Relaxed surfaces of Gd3GeO5N (Cmc21)

Miller indices refer to the conventional cell with roughly a = 9.0 Å, b = 11.4 Å, c = 5.5 Å. A slab's termination, or an adsorbate's site, needn't be the most stable one. Unless it was free, the lattice is the bulk crystal's, which may come from another functional.

A (110) slab (12 Gd, 4 Ge, 4 N and 20 O atoms), relaxed in r2SCAN:
40
Lattice="5.4553 0 0 0 7.2616 0 0 0 28.8718" pbc="T T F"
N 1.686 2.915 7.924
Gd 2.375 0.817 8.126
O 1.537 5.996 8.22
Ge 2.257 4.424 8.679
O 3.979 4.663 9.075
O 4.005 0.825 9.498
Gd 5.307 2.759 9.504
O 1.223 0.964 9.967
Gd 5.454 6.301 10.14
O 1.365 4.333 10.336
O 4.189 2.904 11.548
Gd 2.746 0.906 11.634
O 3.981 6.285 11.895
O 1.259 6.498 12.124
Gd 2.536 4.641 12.368
O 1.34 2.509 12.889
Ge 5.032 2.773 13.141
O 4.187 1.267 13.682
Gd 5.272 6.423 13.796
N 4.326 4.092 14.13
N 1.598 4.878 14.742
Gd 2.544 2.548 15.076
O 1.459 0.442 15.19
Ge 2.305 6.197 15.731
O 4.068 6.461 15.983
Gd 5.264 4.329 16.503
O 3.987 2.472 16.748
O 1.253 2.685 16.977
Gd 0.019 0.803 17.237
O 1.461 6.067 17.324
O 4.093 4.637 18.536
Gd 2.727 2.67 18.731
O 3.951 0.744 18.904
O 1.279 0.883 19.374
Gd 2.58 6.211 19.368
O 1.252 4.307 19.797
Ge 4.986 4.546 20.192
Gd 5.103 0.892 20.746
O 4.266 2.974 20.652
N 4.414 6.055 20.948

A (221) slab (24 Gd, 8 Ge, 8 N and 40 O atoms), relaxed in r2SCAN with the first 35 atoms held:
80
Lattice="7.2616 0 0 1.7084 12.9944 0 0 0 26.6481" pbc="T T F"
Gd 4.639 0.642 11.137
O 7.692 5.856 11.134
Ge 6.178 6.851 11.138
O 2.461 8.803 11.23
Gd 6.431 3.698 11.435
N 4.881 5.704 11.611
Gd 8.059 10.328 11.624
Gd 0.911 0.403 11.902
Ge 2.792 3.114 11.894
Gd 2.539 6.672 11.859
O 6.452 8.449 11.915
Gd 4.331 9.728 12.156
O 6.259 1.601 12.319
O 6.012 11.596 12.304
O 2.711 11.2 12.546
O 2.958 1.543 12.78
O 2.518 4.478 13.032
O 6.509 3.998 13.636
N 4.089 7.655 13.616
O 1.278 7.283 13.95
Gd 4.639 5.222 14.1
O 7.692 10.436 14.097
Ge 6.178 11.432 14.101
O 0.753 0.389 14.193
Gd 6.431 8.278 14.398
Gd 6.351 1.914 14.587
N 4.881 10.284 14.574
Gd 2.539 11.253 14.822
O 4.743 0.035 14.878
Gd 0.911 4.983 14.865
Ge 2.792 7.694 14.857
Gd 2.622 1.315 15.119
O 4.303 3.182 15.267
O 6.259 6.181 15.282
O 1.003 2.786 15.509
O 8.231 7.768 7.748
N 6.056 11.273 7.798
O 0.514 1.48 8.044
O 2.931 11.133 8.095
O 2.541 4.231 8.241
Gd 6.442 9.049 8.32
Ge 6.293 2.295 8.393
Gd 8.102 12.151 8.403
N 4.92 1.264 8.58
Gd 0.928 5.799 8.696
O 6.444 4.015 8.783
Ge 4.562 11.464 8.764
Gd 2.597 2.131 8.867
Gd 2.583 8.898 8.99
Gd 4.321 5.11 9.312
O 5.974 6.962 9.316
O 7.998 9.992 9.394
O 2.773 6.644 9.578
O 4.645 9.854 9.725
O 4.344 12.891 9.902
N 4.087 3.093 10.637
O 8.202 12.446 10.575
O 1.305 2.707 10.896
O 2.927 6.093 15.665
O 2.508 9.033 15.966
O 6.56 8.611 16.531
N 4.09 12.277 16.518
O 8.496 11.859 16.7
O 5.961 2.088 17.022
Ge 4.441 3.089 17.088
Gd 4.647 9.78 17.235
O 0.863 4.909 17.276
Gd 6.394 12.879 17.358
N 3.136 1.933 17.477
Gd 6.372 6.557 17.555
Gd 0.9 2.641 17.744
Ge 2.73 12.264 17.737
O 4.651 4.699 17.786
Gd 8.158 9.64 17.803
Gd 2.754 6.235 17.937
O 4.42 7.623 18.028
O 6.318 10.879 18.207
O 1.001 7.497 18.456
O 2.847 10.645 18.505
O 0.525 0.637 18.673

A (131) slab (24 Gd, 8 Ge, 8 N and 40 O atoms), relaxed in r2SCAN with the first 34 atoms held:
80
Lattice="9.0825 0 0 -1.1631 10.443 0 0 0 26.6824" pbc="T T F"
Gd 4.981 3.336 11.085
Ge -0.834 8.825 11.117
O 3.152 7.51 11.245
Gd 1.91 1.569 11.378
O 8.659 1.978 11.53
Gd 5.38 7.319 11.744
O 7.879 7.178 11.774
Gd 2.286 5.549 12.066
Gd 6.661 0.602 12.2
Ge 7.952 3.506 12.2
O 4.556 5.225 12.177
O 0.007 9.84 12.34
N 4.219 1.296 12.405
Gd 2.427 9.278 12.493
O 0.148 4.569 12.883
O 4.591 9.095 12.965
N 6.491 2.974 13.097
O 1.51 7.38 13.585
O 1.893 2.137 13.83
O 5.994 6.81 13.897
Gd 8.258 6.551 14.033
Ge 3.606 1.597 14.065
O 7.592 0.282 14.193
Gd 5.187 4.784 14.326
O 2.853 5.193 14.477
Gd 0.738 0.09 14.692
O 2.073 10.393 14.722
Gd 5.562 8.764 15.014
Gd 0.855 3.817 15.148
Ge 2.146 6.72 15.148
O 7.833 8.44 15.125
O 4.446 2.611 15.288
Gd 6.866 2.05 15.441
N 7.495 4.511 15.352
O 3.693 0.943 7.734
O 8.474 0.436 7.985
Ge 4.992 5.672 8.018
O 3.199 6.219 8.082
Gd 1.65 0.175 8.275
O -0.148 4.281 8.339
Gd 6.331 9.047 8.674
O 4.157 9.254 8.735
Gd 2.165 4.228 8.865
O 4.572 4.199 9.03
Gd 8.125 2.384 9.084
Ge 4.539 0.376 9.165
O 1.249 2.033 9.257
Gd 2.283 7.825 9.302
O 5.959 6.853 9.444
N -0.298 8.511 9.38
Gd 8.163 5.963 9.572
O 5.907 1.357 9.891
O 1.265 5.904 10.091
N 1.967 10.223 10.195
O 7.306 4.168 10.665
O 6.555 9.426 10.923
O 2.675 3.604 10.988
O 3.438 7.757 15.843
O -0.022 1.848 15.908
N 0.701 6.22 16.079
O 5.997 0.137 16.56
O 5.168 5.402 16.741
O 0.208 10.015 16.842
Ge 6.863 4.766 17.027
Gd 2.477 9.877 17.07
Gd -0.659 7.983 17.236
O 1.613 3.546 17.251
O 6.098 8.308 17.389
O 6.334 3.147 17.592
Gd 3.984 3.331 17.622
Gd 0.871 1.435 17.89
Gd 4.08 6.991 18.024
O 3.134 1.33 18.104
N 1.633 7.645 18.056
Ge 5.592 9.926 18.074
O 7.824 5.751 18.162
Gd 1.08 5.426 18.307
O 8.159 0.297 18.643
O 3.251 5.124 18.801
N 4.15 9.172 18.891

A (201) slab (18 Gd, 6 Ge, 6 N and 30 O atoms), relaxed in r2SCAN with the first 22 atoms held:
60
Lattice="9.0825 0 0 1.9108 8.8792 0 0 0 25.6169" pbc="T T F"
O 3.129 5.745 10.993
N 4.864 3.28 11.157
Gd 7.172 4.327 11.337
Ge 5.476 1.654 11.606
O 7.803 6.507 11.583
O 9.506 4.213 11.758
Gd 10.074 6.647 11.896
O 1.963 8.717 12.042
O 7.19 1.936 12.123
Gd 2.216 0.324 12.181
O 4.636 0.527 12.727
N 2.592 2.742 12.89
Gd 4.101 4.778 13.071
Ge 1.13 3.683 13.339
O 6.365 4.936 13.316
O 4.48 7.084 13.492
Gd 6.979 7.127 13.629
O 9.207 7.641 13.775
Gd 8.227 0.775 13.915
O 1.767 5.298 13.856
O 8.935 3.098 14.46
N 1.587 0.634 14.624
N 8.236 6.201 7.774
Gd 10.499 7.043 8.014
O 9.145 0.313 8.076
O 3.596 6.91 8.347
Ge 8.652 4.637 8.402
Gd 2.18 0.487 8.533
O 3.386 2.392 8.541
O 1.272 4.617 8.77
Gd 5.373 3.11 8.923
O 7.811 3.243 9.094
N 5.851 5.354 9.57
Gd 7.312 7.383 9.664
Ge 4.392 6.337 9.834
O 5.834 0.912 9.943
O 9.626 7.638 9.866
Gd 8.3 0.913 10.186
O 5.04 8.021 10.244
O 1.424 1.444 10.294
Gd 2.384 3.441 10.465
Gd 3.869 1.654 14.964
O 4.473 3.859 15.049
Ge 4.016 7.877 15.059
O 6.183 1.574 15.218
O 5.756 8.155 15.538
Gd 6.718 3.999 15.648
O 7.723 6.155 15.669
Gd 10.022 6.56 15.717
O 3.293 6.651 16.066
N 8.454 0.07 16.178
Gd 0.755 2.254 16.495
Ge 7.003 0.926 16.764
O 2.952 2.316 16.826
O 1.271 4.589 16.769
Gd 3.494 4.484 16.943
O 7.632 2.566 17.226
O 5.654 5.107 17.319
Gd 6.58 7.099 17.254
O 7.786 8.878 17.727
